Relaxed surfaces of LaN (P63mc)

Miller indices refer to the conventional cell with roughly a = 4.1 Å, c = 6.0 Å. A slab's termination, or an adsorbate's site, needn't be the most stable one. Unless it was free, the lattice is the bulk crystal's, which may come from another functional.

A (10-10) slab (8 La and 8 N atoms), relaxed in r2SCAN:
16
Lattice="4.1564 0 0 0 5.8605 0 0 0 27.6386" pbc="T T F"
La 2.078 0.011 7.825
N 2.078 2.192 8.102
N 0 5.452 8.954
La 0 2.865 9.05
La 0 0.012 11.408
N 0 2.459 11.464
La 2.078 2.934 12.631
N 2.078 5.409 12.597
La 2.078 0.004 15.007
N 2.078 2.478 15.042
La 0 2.942 16.23
N 0 5.389 16.175
La 0 5.795 18.588
N 0 2.522 18.685
N 2.078 5.122 19.537
La 2.078 2.941 19.814

A (11-20) slab (14 La and 14 N atoms), relaxed in r2SCAN:
28
Lattice="5.8605 0 0 0 7.1992 0 0 0 28.1093" pbc="T T F"
La 2.897 2.401 7.857
La 5.827 4.798 7.857
N 5.204 2.633 8.108
N 2.274 4.566 8.108
N 2.48 1.224 9.857
La 5.836 1.234 9.911
La 2.905 5.965 9.911
N 5.41 5.975 9.857
La 2.931 2.411 11.969
N 5.397 2.394 12.001
La 0.001 4.788 11.969
N 2.466 4.805 12.001
La 0.008 1.19 14.055
N 2.476 1.222 14.055
La 2.938 6.009 14.055
N 5.406 5.978 14.055
La 2.931 2.411 16.141
N 5.397 2.394 16.108
La 0.001 4.788 16.141
N 2.466 4.805 16.108
La 5.836 1.234 18.198
La 2.905 5.965 18.198
N 2.48 1.224 18.252
N 5.41 5.975 18.252
N 5.204 2.633 20.002
N 2.274 4.566 20.002
La 2.897 2.401 20.252
La 5.827 4.798 20.252

A (21-30) slab (16 La and 16 N atoms), relaxed in r2SCAN:
32
Lattice="5.8605 0 0 0 10.9969 0 0 0 25.6171" pbc="T T F"
La 5.844 8.646 7.879
N 2.258 8.458 8.175
La 2.901 6.3 8.348
N 5.215 6.588 8.561
La 0.022 1.597 9.138
N 2.252 1.502 9.397
N 5.469 10.283 9.579
La 2.889 10.219 9.675
N 2.481 5.53 10.529
La 5.847 5.524 10.576
N 5.43 3.057 10.928
La 2.914 3.113 10.973
La 0.013 9.424 11.877
N 2.485 9.44 11.962
La 2.943 7.097 12.379
N 5.408 7.069 12.378
La 0.012 2.329 13.238
N 2.478 2.357 13.239
La 2.943 0.002 13.74
N 5.415 10.983 13.655
La 5.844 6.313 14.644
N 2.5 6.369 14.689
La 2.917 3.902 15.041
N 5.411 3.896 15.088
La 5.819 10.204 15.943
N 2.539 10.14 16.038
N 5.182 7.924 16.22
La 2.952 7.829 16.479
N 2.285 2.838 17.056
La 5.831 3.126 17.27
N 5.189 0.968 17.442
La 2.914 0.78 17.738

A (0001) slab (6 La and 6 N atoms), relaxed in r2SCAN with the first 4 atoms held:
12
Lattice="4.1564 0 0 -2.0782 3.5996 0 0 0 30.7576" pbc="T T F"
N 0 2.4 13.68
La 2.078 1.2 14.147
N 2.078 1.2 16.611
La 0 2.4 17.077
La 2.078 1.2 8.327
N 0 2.4 8.497
N 2.078 1.2 10.744
La 0 2.4 11.11
N 0 2.4 19.66
La 2.078 1.2 19.957
N 2.078 1.2 22.431
La 0 2.4 22.875
